Relaxed structures from a DFT study of Al(C2H5)2F adsorbed on Al/Ir-terminated IrAl(110)

They can include metastable forms and reference structures, such as a clean host or a free molecule. Learned potentials proposed many of the starting structures, and made any amorphous part.

A slab (Al33C4FH10Ir32), relaxed in rev-vdW-DF2 with the first 32 atoms held:
80
Lattice="10.4141 0 0 -3.4714 9.8185 0 0 0 25" pbc="T T F"
Ir 0.868 1.227 6
Al 3.471 1.227 6
Ir 6.075 1.227 6
Al 8.678 1.227 6
Al 0 3.682 6
Ir 2.603 3.682 6
Al 5.207 3.682 6
Ir 7.81 3.682 6
Ir -0.868 6.136 6
Al 1.736 6.136 6
Ir 4.339 6.136 6
Al 6.943 6.136 6
Al -1.736 8.591 6
Ir 0.868 8.591 6
Al 3.471 8.591 6
Ir 6.075 8.591 6
Al 0 0 8.126
Ir 2.603 0 8.126
Al 5.207 0 8.126
Ir 7.81 0 8.126
Ir -0.868 2.455 8.126
Al 1.736 2.455 8.126
Ir 4.339 2.455 8.126
Al 6.943 2.455 8.126
Al -1.736 4.909 8.126
Ir 0.868 4.909 8.126
Al 3.471 4.909 8.126
Ir 6.075 4.909 8.126
Ir -2.603 7.364 8.126
Al 0 7.364 8.126
Ir 2.603 7.364 8.126
Al 5.207 7.364 8.126
Ir 0.884 1.224 10.21
Al 8.681 1.225 10.25
Ir 6.036 1.253 10.221
Ir 2.64 3.645 10.24
Ir 7.802 3.688 10.188
Ir -0.869 6.136 10.192
Ir 4.344 6.13 10.195
Ir 0.858 8.598 10.197
Ir 6.075 8.589 10.196
Al 3.469 1.235 10.334
Al 0.009 3.681 10.273
Al 5.205 3.683 10.311
Al 1.74 6.138 10.253
Al 6.95 6.146 10.262
Al -1.746 8.581 10.253
Al 3.471 8.591 10.27
Ir 7.827 0.009 12.261
Ir 9.524 2.446 12.252
Ir 0.88 4.942 12.258
Ir 6.106 4.958 12.272
Ir 2.606 7.348 12.27
Ir -2.592 7.375 12.274
Ir -0.869 9.804 12.328
Al 6.974 2.466 12.447
Al 1.768 9.772 12.442
Al 0.014 0.011 12.528
Al -1.709 4.918 12.511
Al 3.47 4.917 12.454
Al 0.006 7.378 12.548
Al 5.208 7.389 12.522
Ir 4.402 2.465 12.551
Al 1.633 2.518 12.701
Al 3.144 1.073 14.47
F 1.777 2.288 14.588
C 4.786 2.881 14.72
H 4.997 3.963 14.702
H 6.926 2.495 14.977
H 5.932 1.087 15.348
C 5.96 2.185 15.413
H 3.899 2.855 15.389
H 0.085 7.912 15.548
H 1.649 8.69 15.822
C 3.386 0.174 16.21
C 0.614 8.628 16.197
H 5.994 2.459 16.482
H 2.352 0.057 16.586
H 3.885 0.857 16.919
H 0.659 8.179 17.202

A slab (Al33C4FH10Ir32), relaxed in rev-vdW-DF2 with the first 32 atoms held:
80
Lattice="10.4141 0 0 -3.4714 9.8185 0 0 0 25" pbc="T T F"
Ir 0.868 1.227 6
Al 3.471 1.227 6
Ir 6.075 1.227 6
Al 8.678 1.227 6
Al 0 3.682 6
Ir 2.603 3.682 6
Al 5.207 3.682 6
Ir 7.81 3.682 6
Ir -0.868 6.136 6
Al 1.736 6.136 6
Ir 4.339 6.136 6
Al 6.943 6.136 6
Al -1.736 8.591 6
Ir 0.868 8.591 6
Al 3.471 8.591 6
Ir 6.075 8.591 6
Al 0 0 8.126
Ir 2.603 0 8.126
Al 5.207 0 8.126
Ir 7.81 0 8.126
Ir -0.868 2.455 8.126
Al 1.736 2.455 8.126
Ir 4.339 2.455 8.126
Al 6.943 2.455 8.126
Al -1.736 4.909 8.126
Ir 0.868 4.909 8.126
Al 3.471 4.909 8.126
Ir 6.075 4.909 8.126
Ir -2.603 7.364 8.126
Al 0 7.364 8.126
Ir 2.603 7.364 8.126
Al 5.207 7.364 8.126
Ir 0.873 1.222 10.195
Ir 6.074 1.227 10.193
Ir 2.603 3.68 10.197
Ir 7.801 3.689 10.197
Al 1.738 6.134 10.25
Ir 4.354 6.134 10.21
Ir -0.907 6.162 10.222
Ir 0.859 8.598 10.188
Ir 6.111 8.554 10.24
Al 3.478 1.237 10.262
Al 8.683 1.229 10.254
Al -0.001 3.681 10.271
Al 5.197 3.672 10.252
Al 6.94 6.144 10.333
Al -1.737 8.594 10.311
Al 3.48 8.59 10.274
Ir 2.634 0.049 12.273
Ir 7.822 0.033 12.258
Ir 9.547 2.438 12.271
Ir 4.351 2.467 12.274
Ir 0.884 4.918 12.261
Ir 6.073 4.894 12.324
Ir 2.579 7.355 12.252
Al -1.704 4.86 12.442
Al 0.03 7.376 12.447
Al -0.001 0.008 12.455
Al 5.233 0.009 12.51
Al 1.737 2.48 12.523
Al 3.485 4.92 12.53
Ir -2.542 7.372 12.548
Al 6.95 2.468 12.55
Al 5.102 7.426 12.697
Al 6.631 6 14.463
F 5.244 7.193 14.584
C -2.164 7.772 14.727
H -1.957 8.854 14.705
H -0.021 7.401 14.988
H -1.006 5.982 15.349
C -0.986 7.08 15.42
H 7.367 7.75 15.401
H 5.35 3.499 15.75
H 7.72 4.374 16.117
C 6.849 5.049 16.175
C 5.584 4.246 16.525
H -0.958 7.347 16.49
H 4.701 4.899 16.62
H 7.075 5.775 16.976
H 5.695 3.707 17.479

A slab (Al33C4FH10Ir32), relaxed in rev-vdW-DF2 with the first 32 atoms held:
80
Lattice="10.4141 0 0 -3.4714 9.8185 0 0 0 25" pbc="T T F"
Ir 0.868 1.227 6
Al 3.471 1.227 6
Ir 6.075 1.227 6
Al 8.678 1.227 6
Al 0 3.682 6
Ir 2.603 3.682 6
Al 5.207 3.682 6
Ir 7.81 3.682 6
Ir -0.868 6.136 6
Al 1.736 6.136 6
Ir 4.339 6.136 6
Al 6.943 6.136 6
Al -1.736 8.591 6
Ir 0.868 8.591 6
Al 3.471 8.591 6
Ir 6.075 8.591 6
Al 0 0 8.126
Ir 2.603 0 8.126
Al 5.207 0 8.126
Ir 7.81 0 8.126
Ir -0.868 2.455 8.126
Al 1.736 2.455 8.126
Ir 4.339 2.455 8.126
Al 6.943 2.455 8.126
Al -1.736 4.909 8.126
Ir 0.868 4.909 8.126
Al 3.471 4.909 8.126
Ir 6.075 4.909 8.126
Ir -2.603 7.364 8.126
Al 0 7.364 8.126
Ir 2.603 7.364 8.126
Al 5.207 7.364 8.126
Ir 0.821 1.249 10.24
Ir 6.085 1.22 10.197
Ir 2.597 3.684 10.195
Ir 7.848 3.653 10.221
Ir -0.859 6.131 10.187
Ir 4.338 6.136 10.196
Al 6.94 6.138 10.249
Ir 0.868 8.59 10.192
Ir 6.067 8.605 10.21
Al 3.472 1.232 10.253
Al 8.686 1.227 10.334
Al 0.003 3.681 10.31
Al 5.207 3.681 10.271
Al 1.743 6.146 10.261
Al -1.74 8.599 10.273
Al 3.466 8.579 10.253
Ir 2.631 0.022 12.258
Ir 4.323 2.45 12.271
Ir 6.079 4.928 12.26
Ir 0.905 4.955 12.271
Ir 7.811 7.338 12.252
Ir 2.611 7.378 12.273
Ir 4.327 9.814 12.328
Al 6.887 2.468 12.444
Al -1.733 4.942 12.446
Ir -0.88 2.517 12.547
Al 1.743 2.457 12.453
Al 3.495 4.918 12.522
Al 0 7.392 12.509
Al 5.212 7.38 12.528
Al 5.218 0.01 12.552
Al -3.376 9.74 12.701
Al 8.653 0.885 14.467
F 6.774 9.803 14.586
C -0.627 3.011 14.724
H 0.343 3.532 14.708
H -1.636 4.941 14.952
H 7.729 3.574 15.332
H -0.389 2.17 15.413
C 8.768 3.931 15.4
C 7.707 0.792 16.19
H 6.88 1.522 16.218
H 3.742 9.621 16.157
H -1.402 4.062 16.468
H 9.407 0.169 17.428
C 8.582 0.898 17.446
H 9.034 1.896 17.553
H 8.003 0.71 18.364

A slab (Al33C4FH10Ir32), relaxed in rev-vdW-DF2 with the first 32 atoms held:
80
Lattice="10.4141 0 0 -3.4714 9.8185 0 0 0 25" pbc="T T F"
Ir 0.868 1.227 6
Al 3.471 1.227 6
Ir 6.075 1.227 6
Al 8.678 1.227 6
Al 0 3.682 6
Ir 2.603 3.682 6
Al 5.207 3.682 6
Ir 7.81 3.682 6
Ir -0.868 6.136 6
Al 1.736 6.136 6
Ir 4.339 6.136 6
Al 6.943 6.136 6
Al -1.736 8.591 6
Ir 0.868 8.591 6
Al 3.471 8.591 6
Ir 6.075 8.591 6
Al 0 0 8.126
Ir 2.603 0 8.126
Al 5.207 0 8.126
Ir 7.81 0 8.126
Ir -0.868 2.455 8.126
Al 1.736 2.455 8.126
Ir 4.339 2.455 8.126
Al 6.943 2.455 8.126
Al -1.736 4.909 8.126
Ir 0.868 4.909 8.126
Al 3.471 4.909 8.126
Ir 6.075 4.909 8.126
Ir -2.603 7.364 8.126
Al 0 7.364 8.126
Ir 2.603 7.364 8.126
Al 5.207 7.364 8.126
Ir 0.876 1.22 10.205
Ir 6.074 1.231 10.195
Ir 2.609 3.681 10.188
Ir 7.803 3.683 10.208
Ir -0.876 6.142 10.195
Ir 4.345 6.131 10.204
Ir 0.86 8.598 10.206
Ir 6.085 8.583 10.192
Al 3.475 1.227 10.273
Al 8.678 1.223 10.274
Al -0.002 3.683 10.265
Al 5.208 3.682 10.271
Al 1.726 6.146 10.278
Al 6.942 6.132 10.279
Al -1.725 8.583 10.296
Al 3.472 8.593 10.268
Ir -0.86 2.452 12.276
Ir 4.342 2.461 12.27
Ir 0.86 4.913 12.261
Ir 6.07 4.91 12.298
Ir -2.594 7.359 12.339
Ir 2.601 7.375 12.275
Ir -0.847 9.807 12.305
Ir 4.335 9.812 12.273
Al 6.951 2.438 12.495
Al 1.736 2.474 12.467
Al -1.713 4.926 12.485
Al 3.455 4.915 12.486
Al 5.224 7.388 12.514
Al 1.746 9.814 12.502
Al 6.917 9.795 12.484
Al 0.033 7.33 12.865
H 2.382 0.219 14.368
H 6.19 4.917 14.513
F -0.246 7.282 14.693
Al -2.124 7.282 14.861
C 2.117 0.229 15.49
H 8.589 4.801 15.51
C 6.438 5.037 15.614
H 6.986 9.406 15.608
H 1.829 1.277 15.675
C 7.849 5.573 15.798
C -2.416 9.018 15.818
H 3.077 0.026 15.986
H 6.273 4.035 16.043
H 5.667 5.716 16.013
H 8.031 5.768 16.873
H -2.391 8.791 16.9

A slab (Al33C4FH10Ir32), relaxed in rev-vdW-DF2 with the first 32 atoms held:
80
Lattice="10.4141 0 0 -3.4714 9.8185 0 0 0 25" pbc="T T F"
Ir 0.868 1.227 6
Al 3.471 1.227 6
Ir 6.075 1.227 6
Al 8.678 1.227 6
Al 0 3.682 6
Ir 2.603 3.682 6
Al 5.207 3.682 6
Ir 7.81 3.682 6
Ir -0.868 6.136 6
Al 1.736 6.136 6
Ir 4.339 6.136 6
Al 6.943 6.136 6
Al -1.736 8.591 6
Ir 0.868 8.591 6
Al 3.471 8.591 6
Ir 6.075 8.591 6
Al 0 0 8.126
Ir 2.603 0 8.126
Al 5.207 0 8.126
Ir 7.81 0 8.126
Ir -0.868 2.455 8.126
Al 1.736 2.455 8.126
Ir 4.339 2.455 8.126
Al 6.943 2.455 8.126
Al -1.736 4.909 8.126
Ir 0.868 4.909 8.126
Al 3.471 4.909 8.126
Ir 6.075 4.909 8.126
Ir -2.603 7.364 8.126
Al 0 7.364 8.126
Ir 2.603 7.364 8.126
Al 5.207 7.364 8.126
Ir 0.867 1.225 10.195
Al 3.462 1.214 10.244
Ir 6.068 1.234 10.198
Ir 2.622 3.678 10.211
Ir 7.767 3.709 10.228
Ir -0.876 6.141 10.19
Ir 4.372 6.105 10.235
Ir 0.871 8.589 10.191
Ir 6.082 8.586 10.195
Al 8.677 1.228 10.272
Al 0.002 3.679 10.251
Al 5.206 3.695 10.339
Al 1.745 6.133 10.275
Al 6.939 6.133 10.31
Al -1.727 8.6 10.257
Al 3.476 8.594 10.255
Ir 2.622 0.007 12.267
Ir 4.34 2.425 12.315
Ir -0.844 2.46 12.264
Ir 0.845 4.896 12.254
Ir -2.567 7.406 12.266
Ir 2.631 7.382 12.261
Ir 4.344 9.801 12.273
Al 5.215 7.372 12.443
Al 0.007 0.024 12.516
Al 5.221 0.002 12.547
Al 6.983 2.414 12.455
Al 1.751 2.459 12.527
Al -1.704 4.901 12.463
Al 0.045 7.372 12.489
Ir 6.149 4.918 12.57
Al 3.364 4.952 12.71
Al 4.9 3.479 14.458
F 3.505 4.658 14.595
C 6.211 5.578 14.715
H 5.595 6.489 14.813
H -2.336 6.712 14.785
H 8.278 4.994 15.208
C 7.599 5.859 15.296
H 6.965 1.273 15.407
H 5.732 4.936 15.49
C 5.329 2.546 16.142
H 4.595 1.724 16.226
C 6.756 1.984 16.224
H 7.519 2.777 16.158
H 7.525 6.112 16.369
H 5.129 3.218 16.996
H 6.932 1.444 17.168
